Relaxed surfaces of HfZr3N2 (P-3m1)

Miller indices refer to the conventional cell with roughly a = 6.6 Å, c = 5.3 Å. A slab's termination, or an adsorbate's site, needn't be the most stable one. Unless it was free, the lattice is the bulk crystal's, which may come from another functional.

A (0001) slab (4 Hf, 8 N and 12 Zr atoms, net moment 6.3 μB), relaxed in r2SCAN:
24
Lattice="6.5306 0 0 -3.2653 5.6556 0 0 0 22.8252" pbc="T T F"
Zr 1.624 0.937 7.55
Zr 4.907 0.937 7.55
Hf 0 3.77 7.616
Zr 3.265 3.781 7.55
N 0 0 8.805
N -1.63 2.829 8.811
N 1.63 2.829 8.811
N 0 5.653 8.811
Hf 3.265 1.885 9.998
Zr 0 1.877 10.077
Zr -1.639 4.717 10.077
Zr 1.639 4.717 10.077
Zr 1.626 0.939 12.748
Zr 4.905 0.939 12.748
Zr 3.265 3.778 12.748
Hf 0 3.77 12.827
N 0 0 14.02
N 3.265 0.003 14.014
N 1.635 2.826 14.014
N 4.895 2.826 14.014
Hf 3.265 1.885 15.209
Zr 0 1.875 15.275
Zr -1.642 4.718 15.275
Zr 1.642 4.718 15.275

A (0001) slab with F added as an adsorbate (1 F, 4 Hf, 8 N and 12 Zr atoms, net moment 5 μB), relaxed in r2SCAN with the first 12 atoms held:
25
Lattice="6.5306 0 0 -3.2653 5.6556 0 0 0 22.8252" pbc="T T F"
Zr 1.624 0.937 6.3
Zr 4.907 0.937 6.3
Zr 3.265 3.781 6.3
Hf 0 3.77 6.366
N 0 0 7.555
N -1.63 2.829 7.561
N 1.63 2.829 7.561
N 0 5.653 7.561
Hf 3.265 1.885 8.748
Zr 0 1.877 8.827
Zr -1.639 4.717 8.827
Zr 1.639 4.717 8.827
Zr 1.619 0.935 11.493
Zr 4.912 0.935 11.493
Hf 0 3.77 11.545
Zr 3.265 3.786 11.493
N 0 0 12.743
N -1.614 2.839 12.779
N 1.614 2.839 12.779
N 0 5.634 12.779
Hf 3.265 1.885 13.907
Zr 0 1.849 14.024
Zr -1.664 4.731 14.024
Zr 1.664 4.731 14.024
F 0 3.77 15.254

A (0001) slab with F added as an adsorbate (1 F, 4 Hf, 8 N and 12 Zr atoms, net moment 5.3 μB), relaxed in r2SCAN with the first 12 atoms held:
25
Lattice="6.5306 0 0 -3.2653 5.6556 0 0 0 22.8252" pbc="T T F"
Zr 1.624 0.937 6.3
Zr 4.907 0.937 6.3
Zr 3.265 3.781 6.3
Hf 0 3.77 6.366
N 0 0 7.555
N -1.63 2.829 7.561
N 1.63 2.829 7.561
N 0 5.653 7.561
Hf 3.265 1.885 8.748
Zr 0 1.877 8.827
Zr -1.639 4.717 8.827
Zr 1.639 4.717 8.827
Zr 1.631 0.942 11.471
Zr 4.908 0.947 11.499
Zr 3.274 3.777 11.499
Hf -0.003 3.769 11.572
N -1.632 2.828 12.74
N 0.029 0.017 12.774
N 3.237 0.019 12.792
N 1.635 2.793 12.792
Zr -0.033 1.886 14.016
Hf 3.299 1.905 13.962
Zr -1.648 4.684 14.016
Zr 1.653 4.725 13.974
F 1.705 0.984 15.216

A (0001) slab with F added as an adsorbate (1 F, 4 Hf, 8 N and 12 Zr atoms, net moment 5.7 μB), relaxed in r2SCAN with the first 12 atoms held:
25
Lattice="6.5306 0 0 -3.2653 5.6556 0 0 0 22.8252" pbc="T T F"
Zr 1.624 0.937 6.3
Zr 4.907 0.937 6.3
Zr 3.265 3.781 6.3
Hf 0 3.77 6.366
N 0 0 7.555
N -1.63 2.829 7.561
N 1.63 2.829 7.561
N 0 5.653 7.561
Hf 3.265 1.885 8.748
Zr 0 1.877 8.827
Zr -1.639 4.717 8.827
Zr 1.639 4.717 8.827
Zr 1.629 0.937 11.496
Zr 4.901 0.937 11.496
Zr 3.265 3.77 11.495
Hf 0 3.767 11.58
N 3.265 5.652 12.719
N -1.611 2.837 12.773
N 1.611 2.837 12.773
N 0 5.626 12.774
Hf 3.265 1.881 13.913
Zr 0 1.856 14.056
Zr -1.655 4.722 14.056
Zr 1.655 4.722 14.056
F 3.265 5.652 15.366
